Relaxed structures from a DFT study of the reaction O-H* + SiMe3(NC4H8) → O-SiMe3* + pyrrolidine (first ligand exchange) on amorphous SiO2 with 4.1 OH per nm²

They can include metastable forms and reference structures, such as a clean host or a free molecule. Learned potentials proposed many of the starting structures, and made any amorphous part.

A slab (C3H20O60Si30), relaxed in r2SCAN+rVV10 with the first 34 atoms held:
113
Lattice="12.0481 0 0 -0.1842 12.0409 0 0 0 27.5" pbc="T T F"
H 6.495 8.504 6
H 1.397 2.37 6.221
H 5.891 4.253 6.189
H 11.44 11.547 6.235
O 0.269 11.591 6.618
O 0.771 2.226 6.933
O 8.161 3.645 7.092
H 10.633 4.226 7.212
Si 6.606 3.958 7.436
Si 6.571 8.685 7.449
Si 0.771 0.764 7.654
O 7.192 10.182 7.743
H 2.94 4.14 7.884
Si 9.444 3.98 8.027
O 5.941 2.668 8.148
O 7.549 7.546 8.092
O 5.076 8.57 8.086
O 2.237 0.405 8.21
O 6.488 5.182 8.481
O 9.145 0.083 8.704
O 11.695 0.874 8.784
O 9.067 5.368 8.81
O 3.884 10.753 8.875
O 9.703 2.679 8.951
Si 7.654 6.183 8.968
Si 7.948 10.878 9
Si 3.326 0.06 9.347
Si 10.2 1.178 9.301
Si 4.285 9.267 9.312
O 8.806 9.659 9.647
O 2.968 8.441 9.835
O 6.863 11.426 10.101
O 5.329 9.28 10.562
O 2.308 11.819 10.685
Si 3.013 4.293 9.332
O 2.999 5.888 9.47
O 4.471 1.165 9.661
Si 5.368 2.515 9.671
O 4.385 3.748 9.987
O 1.807 3.583 10.155
O 7.317 6.419 10.535
Si 2.848 7.023 10.578
O 6.531 2.625 10.813
O 10.355 1.094 10.902
Si 9.2 9.466 11.21
O 1.409 6.802 11.296
O 10.694 9.979 11.474
O 11.732 3.275 11.563
O 4.136 7.03 11.578
Si 1.3 3.311 11.672
O 9 7.955 11.712
Si 7.113 11.489 11.704
O 9.049 3.176 11.787
Si 10.458 2.356 11.922
Si 4.962 8.402 11.911
O 7.973 0.859 12.027
Si 7.614 2.431 12.012
Si 7.653 7.08 11.964
Si 2.012 0.284 12.141
O 8.188 10.36 12.101
O 1.951 1.916 12.223
O 0.335 11.783 12.364
O 6.409 8 12.491
O 1.696 4.577 12.638
O 5.874 11.325 12.731
Si 1.178 6.122 12.756
O 3.968 9.26 12.849
Si 11.443 10.554 12.782
O 7.934 6.044 13.165
O 0.269 9.305 13.318
O 2.767 11.626 13.269
O 10.736 1.805 13.409
O 11.715 6.153 13.357
O 7.14 2.743 13.528
O 1.973 7.159 13.741
O 10.368 11.176 13.852
Si 3.375 10.282 13.956
Si 1.184 8.458 14.359
H 8.004 10.364 14.447
Si 5.961 11.273 14.383
Si 10.313 0.65 14.451
Si 8.251 6.456 14.719
O 9.703 7.205 14.723
O 8.76 0.902 14.795
Si 11.199 6.625 14.848
Si 7.41 1.834 14.876
O 2.285 9.507 14.885
O 7.137 10.247 14.854
O 4.577 10.679 14.939
O 6.244 0.72 14.968
H 7.017 8.31 15.141
H 0.814 2.872 15.251
H 2.004 4.177 15.405
O 7.116 7.375 15.377
O 0.138 7.806 15.416
O 8.398 5.103 15.615
O 11.272 0.849 15.741
H 9.313 4.956 15.909
O 11.179 5.374 15.858
C 1.318 3.532 15.96
H 7.609 3.684 16.06
O 7.377 2.743 16.185
H 11.277 0.173 16.42
H 1.926 2.904 16.616
Si 0.098 4.525 16.942
H 10.388 2.812 17.246
H 1.665 6.37 17.47
C 10.946 3.483 17.901
C 0.959 5.758 18.034
H 10.23 4.107 18.443
H 0.247 6.429 18.519
H 11.464 2.865 18.638
H 1.521 5.245 18.818
